Relaxed point defects in Ga4Se4Sb3 (P312)

Each is one defect in a periodic cell, named by the atoms that it adds and removes. Nearby atoms may have rearranged, and its site needn't be the most stable one. Unless it was free, the lattice is the bulk crystal's, which may come from another functional.

Ga in place of one Sb atom (Ga25Sb17Se24, charge -3, atomic moments summing to 0.6 μB), loosely relaxed in r2SCAN+rVV10:
66
Lattice="11.0869 6.401 0 0 12.802 0 0 0 13.6675" pbc="T T T"
Ga 7.511 6.437 1.177
Ga 3.746 6.522 1.215
Ga 0.078 6.573 1.187
Ga 9.364 9.581 1.2
Ga 7.431 12.84 1.213
Ga 5.565 16 1.222
Ga 9.345 16.071 1.186
Ga 1.902 3.228 1.254
Ga 5.61 9.632 1.274
Ga 1.954 10.15 1.276
Ga 0.385 12.58 1.356
Ga 3.368 12.528 1.62
Se 5.607 5.372 2.331
Se 9.33 11.778 2.323
Se 0.09 2.12 2.401
Se 3.742 2.168 2.433
Se 1.885 5.429 2.357
Se 9.317 5.38 2.385
Se 3.743 8.621 2.415
Se 7.494 8.552 2.402
Se 0.127 8.696 2.382
Se 5.629 11.778 2.431
Se 7.488 14.989 2.361
Se 2.053 11.981 3.748
Sb 2.38 4.136 5.881
Sb 9.753 8.399 5.876
Sb 6.089 10.484 5.917
Sb 6.07 14.798 5.873
Sb 9.769 16.913 5.945
Sb 6.055 6.279 5.971
Sb 2.348 8.382 5.963
Sb 9.766 12.68 5.972
Ga 2.369 12.573 6.11
Sb 1.184 1.923 7.323
Sb 4.8 12.651 7.358
Sb 4.824 4.099 7.489
Sb 1.15 6.232 7.531
Sb 8.549 6.281 7.502
Sb 4.821 8.409 7.541
Sb 1.14 10.538 7.503
Sb 8.542 10.512 7.51
Sb 8.489 14.811 7.519
Se 0.005 8.565 11.146
Se 0.041 2.216 11.214
Se 9.255 5.352 11.189
Se 7.407 8.582 11.249
Se 1.878 5.372 11.292
Se 5.55 5.362 11.281
Se 3.722 8.604 11.274
Se 1.845 11.803 11.294
Se 9.241 11.785 11.277
Se 7.392 14.975 11.271
Se 5.464 11.8 11.425
Se 3.698 14.903 11.358
Ga 7.45 6.427 12.411
Ga 0.014 6.499 12.421
Ga 9.287 9.622 12.436
Ga 9.295 16.043 12.404
Ga 1.863 3.232 12.488
Ga 5.54 3.213 12.471
Ga 3.714 6.48 12.458
Ga 11.052 6.482 12.549
Ga 1.815 9.642 12.513
Ga 5.566 9.628 12.508
Ga 7.386 12.848 12.468
Ga 3.55 12.792 12.754

Ga in place of one Se atom (Ga25Sb18Se23, charge +1), relaxed in r2SCAN+rVV10:
66
Lattice="11.0869 6.401 0 0 12.802 0 0 0 13.6675" pbc="T T T"
Ga 0.041 0.373 1.139
Ga 1.476 2.968 1.147
Ga 9.528 9.424 1.149
Ga 3.694 6.327 1.241
Ga 0.007 6.423 1.225
Ga 7.394 6.407 1.224
Ga 1.834 9.612 1.245
Ga 3.717 12.788 1.203
Ga 7.441 12.757 1.246
Ga 5.543 16 1.216
Ga 5.633 9.597 1.251
Ga 9.327 16.066 1.257
Se 3.572 2.153 2.316
Se 1.78 5.176 2.329
Se 9.354 5.5 2.346
Se 1.782 11.833 2.338
Se 5.565 5.306 2.444
Se 3.724 8.511 2.402
Se 7.554 8.538 2.396
Se 9.322 11.589 2.356
Se 5.55 11.749 2.432
Se 7.444 14.953 2.398
Se 0.025 8.526 2.493
Ga 1.218 2.304 4.288
Sb 9.754 12.836 5.927
Sb 6.045 14.95 5.916
Sb 9.723 17.054 5.92
Sb 6.067 6.456 6.023
Sb 2.392 8.557 6.006
Sb 6.074 10.633 5.979
Sb 2.343 12.838 6.033
Sb 2.413 4.307 6.127
Sb 9.798 8.538 6.074
Sb 1.067 10.677 7.533
Sb 8.54 10.729 7.544
Sb 4.853 12.818 7.514
Sb 8.493 14.937 7.504
Sb 4.939 4.262 7.588
Sb 8.539 6.364 7.563
Sb 1.07 6.481 7.571
Sb 4.837 8.565 7.624
Sb 1.177 2.149 7.687
Se 11.078 8.527 11.041
Se 0.017 8.546 11.239
Se 7.402 8.523 11.247
Se 3.713 14.921 11.245
Se 1.858 5.322 11.282
Se 5.556 5.332 11.264
Se 3.707 8.525 11.334
Se 1.881 11.73 11.267
Se 5.586 11.714 11.268
Se 9.269 11.738 11.29
Se 7.421 14.934 11.322
Se 9.247 18.127 11.284
Ga 0.022 0.075 12.365
Ga 1.788 3.137 12.374
Ga 9.316 9.544 12.363
Ga 3.734 12.791 12.443
Ga 0.024 6.432 12.46
Ga 3.706 6.367 12.48
Ga 7.391 6.399 12.46
Ga 1.841 9.603 12.478
Ga 5.584 9.596 12.481
Ga 7.413 12.785 12.483
Ga 5.542 15.999 12.453
Ga 9.288 16.01 12.488

Ga in place of one Se atom (Ga25Sb18Se23, charge -1), relaxed in r2SCAN+rVV10:
66
Lattice="11.0869 6.401 0 0 12.802 0 0 0 13.6675" pbc="T T T"
Ga 0.05 0.055 1.215
Ga 0.005 6.48 1.233
Ga 5.614 9.6 1.22
Ga 7.439 12.8 1.246
Ga 5.003 15.613 1.243
Ga 9.208 16.036 1.244
Ga 7.339 6.307 1.265
Ga 3.703 6.417 1.279
Ga 9.301 9.572 1.25
Ga 1.9 9.654 1.259
Ga 4.017 13.112 1.278
Ga 2.234 3.269 1.414
Se 2.007 11.892 2.302
Se 7.315 14.96 2.332
Se 0.142 2.181 2.387
Se 5.455 5.125 2.374
Se 9.27 5.378 2.42
Se 7.421 8.466 2.43
Se 3.763 8.576 2.429
Se 5.634 11.689 2.435
Se 9.281 11.723 2.414
Se 1.806 5.484 2.459
Se 11.076 15.025 2.451
Ga 3.409 1.98 3.528
Sb 6.034 14.905 5.819
Sb 2.41 4.218 5.896
Sb 6.117 6.404 5.921
Sb 9.778 8.511 5.929
Sb 2.385 12.708 5.949
Sb 9.83 12.792 5.945
Sb 2.416 8.519 5.976
Sb 6.138 10.611 5.978
Sb 9.828 17.041 5.969
Sb 4.874 4.229 7.441
Sb 8.51 14.923 7.447
Sb 1.182 2.094 7.47
Sb 1.201 6.377 7.509
Sb 8.564 6.381 7.514
Sb 8.608 10.655 7.539
Sb 4.867 12.799 7.467
Sb 4.886 8.49 7.553
Sb 1.141 10.566 7.611
Se 3.629 2.128 11.173
Se 0.018 2.167 11.306
Se 1.858 5.339 11.32
Se 5.524 5.309 11.321
Se 9.233 5.336 11.289
Se 3.693 8.539 11.305
Se 7.401 8.509 11.288
Se 1.877 11.749 11.328
Se 5.574 11.73 11.253
Se 9.253 11.74 11.293
Se 7.361 14.948 11.328
Se 11.083 14.956 11.269
Ga 5.424 3.134 12.496
Ga 0.004 6.426 12.473
Ga 3.693 6.408 12.513
Ga 7.369 6.375 12.497
Ga 11.084 6.424 12.46
Ga 1.843 9.608 12.491
Ga 5.562 9.612 12.459
Ga 9.246 9.595 12.484
Ga 7.397 12.796 12.482
Ga 3.749 12.854 12.491
Ga 9.235 16.01 12.484
Ga 1.885 3.207 12.59

Ga in place of one Se atom (Ga25Sb18Se23, charge -3), loosely relaxed in r2SCAN+rVV10:
66
Lattice="11.0869 6.401 0 0 12.802 0 0 0 13.6675" pbc="T T T"
Ga 7.351 6.414 1.196
Ga 11.073 6.394 1.236
Ga 1.819 9.559 1.194
Ga 5.563 9.611 1.199
Ga 9.23 9.562 1.207
Ga 11.066 12.801 1.213
Ga 9.255 15.994 1.203
Ga 3.68 6.398 1.257
Ga 7.381 12.792 1.259
Ga 2.195 2.999 1.61
Ga 3.638 13.167 1.559
Ga 5.203 15.785 1.606
Se 9.186 5.336 2.366
Se 1.8 5.41 2.414
Se 5.547 5.369 2.397
Se 7.381 8.526 2.411
Se 11.039 8.513 2.402
Se 3.71 8.566 2.372
Se 1.769 11.634 2.388
Se 5.54 11.704 2.387
Se 9.24 11.688 2.394
Se 7.473 14.926 2.393
Se 11.073 14.916 2.418
Ga 3.699 14.888 3.401
Sb 2.458 4.221 5.73
Sb 2.499 12.845 5.674
Sb 6.148 14.933 5.74
Sb 6.176 6.453 5.925
Sb 2.45 8.53 5.921
Sb 9.792 8.569 5.927
Sb 6.206 10.645 5.933
Sb 9.852 17.084 5.936
Sb 9.869 12.861 5.988
Sb 1.282 2.103 7.34
Sb 4.893 4.23 7.339
Sb 4.888 12.862 7.343
Sb 1.284 6.389 7.481
Sb 8.624 6.418 7.518
Sb 4.904 8.553 7.504
Sb 1.224 10.661 7.461
Sb 8.639 10.712 7.548
Sb 8.598 15.003 7.521
Se 7.384 8.524 11.211
Se 11.071 14.912 11.206
Se 3.681 8.51 11.268
Se 1.871 11.747 11.339
Se 9.219 11.734 11.274
Se 5.488 11.762 11.344
Se 9.235 18.123 11.256
Se 0.049 2.153 11.351
Se 1.847 5.261 11.373
Se 5.523 5.256 11.364
Se 3.68 14.922 11.378
Se 7.318 14.951 11.377
Ga 7.373 6.398 12.439
Ga 1.814 9.576 12.437
Ga 5.545 9.596 12.439
Ga 9.227 9.58 12.446
Ga 9.243 15.984 12.444
Ga 3.687 6.39 12.5
Ga 11.073 6.394 12.476
Ga 7.375 12.789 12.5
Ga 11.078 12.801 12.454
Ga 3.662 12.841 12.724
Ga 1.9 3.16 12.762
Ga 5.461 15.944 12.761

Ga in place of one Se atom (Ga25Sb18Se23, charge -2, atomic moments summing to 0.6 μB), relaxed in r2SCAN+rVV10:
66
Lattice="11.0869 6.401 0 0 12.802 0 0 0 13.6675" pbc="T T T"
Ga 0.04 0.024 1.242
Ga 7.361 6.375 1.206
Ga 0.002 6.451 1.212
Ga 1.855 9.608 1.215
Ga 5.607 9.608 1.203
Ga 9.291 9.561 1.216
Ga 7.425 12.803 1.238
Ga 9.243 16.017 1.209
Ga 3.718 6.417 1.263
Ga 3.844 13.12 1.45
Ga 5.147 15.742 1.373
Ga 2.238 3.184 1.518
Se 0.066 2.154 2.393
Se 5.536 5.269 2.376
Se 9.231 5.358 2.377
Se 1.822 5.477 2.43
Se 7.424 8.5 2.409
Se 3.746 8.58 2.385
Se 1.885 11.729 2.355
Se 5.623 11.69 2.406
Se 9.275 11.705 2.381
Se 7.405 14.951 2.35
Se 11.077 14.973 2.428
Ga 3.605 14.834 3.357
Sb 6.024 14.888 5.76
Sb 2.357 4.241 5.897
Sb 6.093 6.403 5.925
Sb 9.76 8.516 5.949
Sb 2.365 12.764 5.854
Sb 2.391 8.496 5.984
Sb 6.124 10.597 5.971
Sb 9.818 12.804 5.997
Sb 9.801 17.025 5.965
Sb 4.856 4.194 7.399
Sb 4.824 12.81 7.401
Sb 1.184 2.09 7.465
Sb 8.548 6.374 7.528
Sb 8.491 14.938 7.483
Sb 1.187 6.389 7.567
Sb 4.865 8.497 7.564
Sb 1.143 10.61 7.56
Sb 8.578 10.659 7.557
Se 0.009 8.538 11.222
Se 7.407 8.533 11.234
Se 3.674 2.125 11.281
Se 0.059 2.158 11.348
Se 1.869 5.304 11.345
Se 5.532 5.308 11.31
Se 3.703 8.534 11.278
Se 9.254 11.744 11.274
Se 1.892 11.76 11.348
Se 5.537 11.759 11.302
Se 7.367 14.946 11.325
Se 9.259 18.137 11.266
Ga 7.387 6.398 12.443
Ga 5.565 9.612 12.444
Ga 9.254 15.998 12.45
Ga 0.006 0.005 12.49
Ga 0.013 6.42 12.454
Ga 3.703 6.409 12.503
Ga 1.844 9.594 12.456
Ga 9.25 9.595 12.456
Ga 7.4 12.799 12.482
Ga 3.72 12.861 12.633
Ga 5.481 15.964 12.587
Ga 1.922 3.192 12.682

Sb in place of one Ga atom (Ga23Sb19Se24, charge +2), relaxed in r2SCAN+rVV10:
66
Lattice="11.0869 6.401 0 0 12.802 0 0 0 13.6675" pbc="T T T"
Ga 1.904 3.243 1.229
Ga 3.694 6.402 1.218
Ga 7.329 6.432 1.218
Sb 11.069 6.436 1.178
Ga 1.847 9.525 1.197
Ga 5.55 9.602 1.219
Ga 9.183 9.635 1.235
Ga 3.756 12.839 1.2
Ga 7.387 12.805 1.23
Ga 11.081 12.81 1.223
Ga 9.243 15.939 1.205
Ga 5.536 15.994 1.222
Se 5.527 5.319 2.42
Se 1.841 5.36 2.425
Se 0.002 8.535 2.445
Se 3.71 8.538 2.415
Se 1.91 11.686 2.441
Se 5.536 11.736 2.424
Se 9.231 11.745 2.432
Se 7.396 14.943 2.423
Se 0.01 2.259 2.523
Se 9.156 5.29 2.478
Se 7.383 8.532 2.457
Se 3.697 14.931 2.453
Sb 2.469 4.267 6.054
Sb 6.161 6.398 6.057
Sb 2.473 8.519 6.056
Sb 9.845 8.568 6.07
Sb 6.174 10.67 6.052
Sb 2.476 12.798 6.061
Sb 9.864 12.83 6.085
Sb 6.156 14.933 6.064
Sb 9.861 17.073 6.09
Sb 1.237 2.143 7.606
Sb 4.923 4.262 7.62
Sb 1.243 6.402 7.627
Sb 8.615 6.425 7.607
Sb 4.942 8.541 7.611
Sb 1.255 10.654 7.611
Sb 8.621 10.69 7.633
Sb 4.93 12.8 7.621
Sb 8.616 14.956 7.637
Se 3.694 2.137 11.237
Se 7.395 8.534 11.249
Se 11.082 8.604 11.212
Se 1.933 11.686 11.178
Se 11.084 14.92 11.226
Se 9.162 18.073 11.18
Se 1.853 5.325 11.275
Se 5.548 5.333 11.274
Se 3.698 8.519 11.259
Se 5.562 11.72 11.265
Se 9.243 11.738 11.286
Se 7.372 14.92 11.272
Ga 0.002 12.771 12.039
Ga 7.38 6.414 12.445
Ga 1.84 9.561 12.426
Ga 3.722 12.817 12.429
Ga 9.243 15.964 12.433
Ga 1.87 3.2 12.455
Ga 0.003 6.401 12.458
Ga 3.697 6.397 12.459
Ga 5.543 9.594 12.454
Ga 9.218 9.602 12.46
Ga 7.389 12.798 12.471
Ga 5.535 15.996 12.457

Sb in place of one Ga atom (Ga23Sb19Se24, charge -2), loosely relaxed in r2SCAN+rVV10:
66
Lattice="11.0869 6.401 0 0 12.802 0 0 0 13.6675" pbc="T T T"
Sb 3.291 12.397 0.765
Ga 7.29 12.774 1.088
Ga 3.637 6.428 1.24
Ga 7.325 6.443 1.226
Ga 9.219 9.558 1.237
Ga 5.551 9.674 1.164
Ga 11.022 12.83 1.218
Ga 5.372 3.116 1.327
Ga 1.906 9.882 1.322
Ga 9.284 15.967 1.256
Ga 2.028 3.099 1.394
Ga 0.086 12.668 1.535
Se 9.129 11.719 2.338
Se 5.39 11.835 2.296
Se 7.376 14.885 2.303
Se 0.015 2.149 2.425
Se 5.499 5.347 2.374
Se 9.084 5.313 2.428
Se 1.777 5.372 2.395
Se 3.727 8.588 2.356
Se 7.359 8.561 2.446
Se 11.075 14.881 2.455
Se 3.729 2.312 2.863
Se 1.427 11.488 3.142
Sb 6.166 10.745 5.94
Sb 6.189 15.027 5.93
Sb 2.456 4.347 6.003
Sb 6.195 6.473 5.982
Sb 2.465 8.595 5.974
Sb 9.87 8.578 6.023
Sb 2.455 12.938 6.031
Sb 9.891 12.856 5.988
Sb 9.896 17.109 5.962
Sb 4.947 4.331 7.525
Sb 4.945 8.618 7.528
Sb 8.604 10.729 7.538
Sb 4.975 12.91 7.508
Sb 8.627 14.993 7.535
Sb 1.224 2.257 7.635
Sb 8.649 6.424 7.569
Sb 1.244 6.49 7.596
Sb 1.25 10.734 7.556
Se 5.781 11.564 10.865
Se 3.738 2.188 11.066
Se 7.452 8.464 11.214
Se 1.826 11.703 11.21
Se 11.082 14.876 11.201
Se 5.578 5.304 11.34
Se 3.672 8.536 11.34
Se 9.333 11.662 11.257
Se 7.384 14.949 11.316
Se 1.893 5.237 11.354
Se 9.342 18.118 11.413
Se 0.086 2.037 11.501
Ga 3.972 12.715 12.001
Ga 7.398 12.719 12.316
Ga 5.602 9.626 12.381
Ga 0.037 6.384 12.466
Ga 3.712 6.39 12.495
Ga 7.43 6.391 12.488
Ga 9.244 9.541 12.488
Ga 1.78 9.606 12.538
Ga 5.472 15.935 12.523
Ga 9.296 15.938 12.495
Ga 2.012 3.091 12.596
Ga 0.15 12.696 12.714

Sb in place of one Ga atom (Ga23Sb19Se24, charge -4), loosely relaxed in r2SCAN+rVV10:
66
Lattice="11.0869 6.401 0 0 12.802 0 0 0 13.6675" pbc="T T T"
Sb 3.369 12.61 0.85
Ga 7.455 6.395 1.175
Ga 0.014 6.486 1.178
Ga 3.706 6.481 1.233
Ga 9.292 9.561 1.235
Ga 9.341 16.065 1.206
Ga 2.084 10.141 1.299
Ga 7.297 12.733 1.319
Ga 0.63 12.754 1.314
Ga 5.395 3.118 1.37
Ga 2.066 3.178 1.399
Ga 5.646 9.806 1.389
Se 5.576 5.384 2.335
Se 9.293 5.4 2.302
Se 0.06 8.56 2.347
Se 9.312 11.724 2.337
Se 7.448 14.964 2.315
Se 0.097 2.136 2.369
Se 1.847 5.444 2.385
Se 7.466 8.49 2.425
Se 3.751 8.631 2.361
Se 5.814 11.7 2.865
Se 3.737 2.434 2.953
Se 1.388 11.455 3.302
Sb 9.901 16.996 5.784
Sb 6.146 6.41 5.937
Sb 9.869 8.525 5.93
Sb 6.169 14.889 5.869
Sb 2.431 4.286 5.957
Sb 2.473 8.489 5.958
Sb 6.101 10.57 6.042
Sb 2.472 12.845 5.978
Sb 9.852 12.771 5.968
Sb 4.942 4.223 7.446
Sb 8.669 6.322 7.416
Sb 1.203 10.643 7.463
Sb 8.614 10.619 7.541
Sb 4.978 12.83 7.544
Sb 8.6 14.939 7.472
Sb 1.2 2.19 7.578
Sb 1.208 6.418 7.579
Sb 4.875 8.411 7.647
Se 1.649 11.645 10.946
Se 3.67 2.213 11.068
Se 5.612 11.654 11.069
Se 11.033 14.888 11.16
Se 9.174 18.097 11.191
Se 1.841 5.284 11.331
Se 5.492 5.294 11.341
Se 7.347 8.538 11.285
Se 9.193 11.713 11.328
Se 0.04 2.102 11.435
Se 3.67 8.609 11.439
Se 7.312 14.906 11.397
Ga 3.571 12.721 11.999
Ga 7.382 6.385 12.435
Ga 11.066 12.814 12.439
Ga 9.247 15.994 12.442
Ga 3.662 6.424 12.496
Ga 9.216 9.559 12.491
Ga 1.686 9.7 12.525
Ga 7.272 12.729 12.526
Ga 11.085 19.046 12.547
Ga 1.957 3.129 12.588
Ga 5.402 3.12 12.563
Ga 5.551 9.719 12.58

Sb in place of one Ga atom (Ga23Sb19Se24, charge -6), relaxed in r2SCAN+rVV10:
66
Lattice="11.0869 6.401 0 0 12.802 0 0 0 13.6675" pbc="T T T"
Sb 11.024 6.579 0.805
Ga 3.657 6.414 1.15
Ga 2.574 13.064 1.14
Ga 1.424 3.355 1.2
Ga 7.443 12.734 1.196
Ga 11.052 12.869 1.244
Ga 5.36 15.872 1.162
Ga 10.053 9.158 1.34
Ga 5.728 9.687 1.278
Ga 7.503 6.353 1.381
Ga 1.96 9.808 1.39
Ga 9.205 16.274 1.398
Se 5.528 11.839 2.236
Se 3.399 2.236 2.338
Se 5.447 5.255 2.253
Se 3.851 8.501 2.328
Se 9.285 11.697 2.306
Se 7.319 14.909 2.28
Se 1.843 5.526 2.431
Se 0.001 8.64 2.353
Se 7.583 8.552 2.358
Se 8.865 5.21 2.98
Se 2.239 11.511 2.993
Se 0.004 2.654 3.722
Sb 6.136 6.255 5.841
Sb 6.135 10.524 5.847
Sb 9.915 8.276 5.946
Sb 2.418 8.428 5.911
Sb 9.851 12.626 5.851
Sb 2.442 4.081 5.954
Sb 6.168 14.824 5.986
Sb 2.465 12.73 6.082
Sb 9.814 16.917 6.087
Sb 4.92 8.384 7.437
Sb 8.616 10.527 7.403
Sb 4.975 4.216 7.525
Sb 1.203 6.267 7.475
Sb 8.655 14.714 7.544
Sb 1.223 2.08 7.628
Sb 1.249 10.525 7.593
Sb 4.997 12.649 7.554
Sb 8.215 5.819 7.786
Se 0.024 2.408 10.925
Se 1.967 11.752 11.03
Se 9.211 5.352 11.104
Se 3.748 14.908 11.083
Se 1.874 5.459 11.158
Se 5.596 5.396 11.346
Se 7.478 8.547 11.339
Se 3.723 8.658 11.348
Se 9.292 11.8 11.25
Se 7.457 15.045 11.342
Se 0.029 8.668 11.443
Se 5.57 11.79 11.352
Ga 0.07 0.205 11.948
Ga 1.919 3.249 12.392
Ga 5.47 3.177 12.411
Ga 3.679 6.467 12.421
Ga 0.042 6.439 12.48
Ga 5.652 9.64 12.531
Ga 3.628 12.856 12.54
Ga 7.47 12.863 12.471
Ga 7.518 6.417 12.564
Ga 9.416 9.619 12.597
Ga 1.891 9.816 12.577
Ga 9.267 16.212 12.606

Sb in place of one Ga atom (Ga23Sb19Se24, charge -1, atomic moments summing to 0.5 μB), loosely relaxed in r2SCAN+rVV10:
66
Lattice="11.0869 6.401 0 0 12.802 0 0 0 13.6675" pbc="T T T"
Sb 3.34 12.509 0.816
Ga 7.309 12.731 1.109
Ga 1.921 3.115 1.232
Ga 3.65 6.364 1.22
Ga 7.323 6.376 1.23
Ga 9.204 9.516 1.224
Ga 5.542 9.622 1.199
Ga 11.024 12.743 1.233
Ga 5.441 15.912 1.159
Ga 9.231 15.945 1.28
Ga 1.759 9.669 1.452
Ga 0.063 12.634 1.49
Se 7.326 14.853 2.309
Se 0.017 2.115 2.397
Se 5.481 5.248 2.371
Se 1.804 5.286 2.391
Se 3.72 8.505 2.385
Se 7.351 8.501 2.443
Se 9.139 11.662 2.362
Se 5.445 11.773 2.353
Se 9.09 5.284 2.459
Se 11 14.795 2.509
Se 3.707 14.863 2.477
Se 1.48 11.459 3.06
Sb 6.188 6.501 6.009
Sb 2.452 8.642 6.003
Sb 9.867 8.607 6.038
Sb 6.154 10.763 5.974
Sb 9.867 12.877 5.985
Sb 6.165 15.057 5.983
Sb 9.889 17.148 6.02
Sb 2.484 4.356 6.053
Sb 2.445 12.957 6.081
Sb 4.965 4.373 7.591
Sb 1.224 6.516 7.588
Sb 8.637 6.474 7.604
Sb 4.93 8.639 7.561
Sb 1.244 10.761 7.613
Sb 8.6 10.754 7.554
Sb 4.962 12.921 7.555
Sb 8.635 15.011 7.562
Sb 1.212 2.28 7.669
Se 5.753 11.589 10.933
Se 3.738 2.271 10.961
Se 7.445 8.498 11.231
Se 1.889 5.304 11.282
Se 5.606 5.373 11.263
Se 0.071 8.548 11.333
Se 1.905 11.74 11.301
Se 9.351 11.705 11.256
Se 7.443 14.939 11.276
Se 0.046 2.03 11.414
Se 3.663 8.564 11.382
Se 9.342 18.118 11.394
Ga 4.02 12.897 12.03
Ga 7.411 12.729 12.337
Ga 1.959 3.141 12.448
Ga 5.523 3.189 12.379
Ga 5.604 9.625 12.418
Ga 0.059 6.398 12.483
Ga 3.729 6.384 12.469
Ga 7.443 6.407 12.481
Ga 9.257 9.573 12.468
Ga 9.292 15.967 12.522
Ga 1.869 9.683 12.649
Ga 0.129 12.724 12.684

Sb in place of one Ga atom (Ga23Sb19Se24, charge -3, atomic moments summing to 0.5 μB), loosely relaxed in r2SCAN+rVV10:
66
Lattice="11.0869 6.401 0 0 12.802 0 0 0 13.6675" pbc="T T T"
Sb 3.215 12.541 0.882
Ga 7.405 6.435 1.173
Ga 3.681 6.467 1.226
Ga 9.264 9.576 1.222
Ga 7.326 12.766 1.208
Ga 11.076 12.873 1.192
Ga 9.311 16.023 1.215
Ga 5.413 3.128 1.338
Ga 5.604 9.724 1.255
Ga 2.018 10.042 1.319
Ga 2.054 3.149 1.389
Ga 0.304 12.701 1.436
Se 5.558 5.379 2.324
Se 9.244 11.729 2.336
Se 7.427 14.936 2.313
Se 0.061 2.16 2.385
Se 1.822 5.422 2.378
Se 9.185 5.364 2.353
Se 0.025 8.536 2.382
Se 7.424 8.534 2.415
Se 3.747 8.612 2.362
Se 5.591 11.778 2.514
Se 3.756 2.39 2.885
Se 1.353 11.46 3.271
Sb 6.186 14.939 5.926
Sb 9.882 17.034 5.907
Sb 2.432 4.293 6.002
Sb 6.172 6.421 5.961
Sb 2.459 8.528 5.962
Sb 9.874 8.523 5.986
Sb 6.135 10.653 5.96
Sb 9.867 12.809 5.996
Sb 2.463 12.885 6.024
Sb 4.942 4.272 7.512
Sb 8.641 6.373 7.516
Sb 1.23 10.672 7.53
Sb 8.605 10.656 7.532
Sb 1.202 2.212 7.634
Sb 1.222 6.448 7.609
Sb 4.917 8.518 7.565
Sb 4.984 12.842 7.558
Sb 8.621 14.944 7.564
Se 5.681 11.628 11.023
Se 3.705 2.18 11.092
Se 1.737 11.659 11.103
Se 7.411 8.51 11.22
Se 11.059 14.878 11.177
Se 1.873 5.262 11.333
Se 5.533 5.304 11.327
Se 9.267 11.695 11.266
Se 7.347 14.924 11.338
Se 9.25 18.102 11.267
Se 3.677 8.569 11.352
Se 0.064 2.074 11.454
Ga 3.748 12.712 12.069
Ga 0.009 6.394 12.445
Ga 7.411 6.395 12.433
Ga 7.366 12.736 12.431
Ga 3.689 6.416 12.482
Ga 1.743 9.618 12.543
Ga 5.581 9.64 12.465
Ga 9.235 9.563 12.471
Ga 5.449 15.937 12.533
Ga 9.269 15.968 12.45
Ga 1.976 3.116 12.59
Ga 0.054 12.683 12.616

Sb in place of one Ga atom (Ga23Sb19Se24, charge -5, atomic moments summing to 0.4 μB), loosely relaxed in r2SCAN+rVV10:
66
Lattice="11.0869 6.401 0 0 12.802 0 0 0 13.6675" pbc="T T T"
Sb 11.049 6.599 0.762
Ga 3.688 6.426 1.159
Ga 7.423 12.75 1.219
Ga 2.616 13.006 1.173
Ga 5.459 15.894 1.195
Ga 9.739 9.075 1.311
Ga 5.673 9.724 1.277
Ga 11.03 12.849 1.259
Ga 1.555 3.266 1.401
Ga 7.482 6.312 1.378
Ga 1.926 9.797 1.38
Ga 9.238 16.277 1.383
Se 5.445 5.258 2.309
Se 3.835 8.515 2.333
Se 9.254 11.666 2.299
Se 5.515 11.855 2.276
Se 7.386 14.917 2.313
Se 3.554 2.151 2.365
Se 1.859 5.537 2.418
Se 7.503 8.521 2.376
Se 0.001 8.617 2.366
Se 8.898 5.228 2.959
Se 2.188 11.492 3.01
Se 0.092 2.609 3.303
Sb 6.154 6.258 5.834
Sb 2.451 4.076 5.906
Sb 2.441 8.408 5.891
Sb 6.145 10.528 5.882
Sb 9.865 12.633 5.892
Sb 9.854 8.37 6.011
Sb 2.47 12.727 6.046
Sb 6.192 14.803 5.964
Sb 9.871 16.896 5.986
Sb 4.924 8.379 7.433
Sb 4.976 4.177 7.476
Sb 8.471 6.094 7.548
Sb 1.24 6.26 7.464
Sb 1.271 10.515 7.545
Sb 8.595 10.58 7.482
Sb 4.992 12.668 7.544
Sb 8.672 14.755 7.528
Sb 1.21 2.072 7.593
Se 0.024 2.419 10.955
Se 1.973 11.738 11.001
Se 9.177 5.347 11.075
Se 3.668 2.138 11.271
Se 1.852 5.416 11.264
Se 5.59 5.397 11.333
Se 3.714 8.646 11.347
Se 9.272 11.817 11.278
Se 7.436 15.036 11.329
Se 7.481 8.56 11.381
Se 0.016 8.668 11.415
Se 5.553 11.802 11.352
Ga 0.063 0.166 11.912
Ga 5.501 3.205 12.45
Ga 3.693 6.466 12.436
Ga 1.795 3.24 12.543
Ga 0.016 6.475 12.506
Ga 5.623 9.656 12.53
Ga 7.439 12.873 12.493
Ga 7.51 6.403 12.565
Ga 9.409 9.649 12.568
Ga 1.871 9.811 12.564
Ga 3.603 12.803 12.571
Ga 9.255 16.209 12.584

Sb in place of one Se atom (Ga24Sb19Se23, charge -1), relaxed in r2SCAN+rVV10:
66
Lattice="11.0869 6.401 0 0 12.802 0 0 0 13.6675" pbc="T T T"
Ga 3.687 6.408 1.223
Ga 7.389 6.438 1.192
Ga 11.077 6.403 1.222
Ga 1.818 9.571 1.197
Ga 5.558 9.59 1.197
Ga 9.207 9.597 1.194
Ga 7.389 12.805 1.226
Ga 11.061 12.827 1.202
Ga 9.267 16.009 1.202
Ga 1.923 3.168 1.358
Ga 3.671 12.894 1.354
Ga 5.459 15.949 1.36
Se 9.21 5.346 2.381
Se 1.805 5.409 2.399
Se 5.565 5.382 2.381
Se 7.387 8.542 2.42
Se 11.027 8.537 2.389
Se 3.699 8.556 2.378
Se 1.796 11.666 2.391
Se 5.559 11.698 2.386
Se 9.238 11.719 2.39
Se 7.464 14.939 2.394
Se 11.078 14.932 2.426
Sb 3.685 2.134 2.95
Sb 2.434 4.291 5.989
Sb 6.16 6.418 6.021
Sb 2.453 8.531 6.032
Sb 9.832 8.543 6.015
Sb 6.175 10.655 6.023
Sb 2.443 12.763 5.987
Sb 6.209 14.932 6.007
Sb 9.858 12.832 6.061
Sb 9.852 17.068 6.051
Sb 1.245 2.123 7.54
Sb 4.91 4.254 7.544
Sb 4.911 12.816 7.545
Sb 1.24 6.409 7.623
Sb 8.611 6.42 7.61
Sb 4.922 8.54 7.609
Sb 1.224 10.652 7.621
Sb 8.626 10.675 7.615
Sb 8.63 14.957 7.65
Se 7.382 8.54 11.197
Se 11.077 14.937 11.205
Se 3.688 2.135 11.328
Se 0.007 2.151 11.305
Se 1.847 5.306 11.307
Se 5.542 5.318 11.304
Se 3.679 8.531 11.255
Se 5.519 11.746 11.303
Se 1.869 11.754 11.304
Se 9.23 11.755 11.257
Se 7.352 14.956 11.314
Se 9.244 18.135 11.252
Ga 7.394 6.423 12.432
Ga 1.824 9.591 12.438
Ga 5.546 9.592 12.435
Ga 9.21 9.606 12.432
Ga 11.079 12.822 12.441
Ga 9.249 16.002 12.441
Ga 3.69 6.406 12.465
Ga 11.081 6.402 12.463
Ga 7.383 12.806 12.468
Ga 1.853 3.197 12.576
Ga 5.515 3.197 12.579
Ga 3.688 12.819 12.575
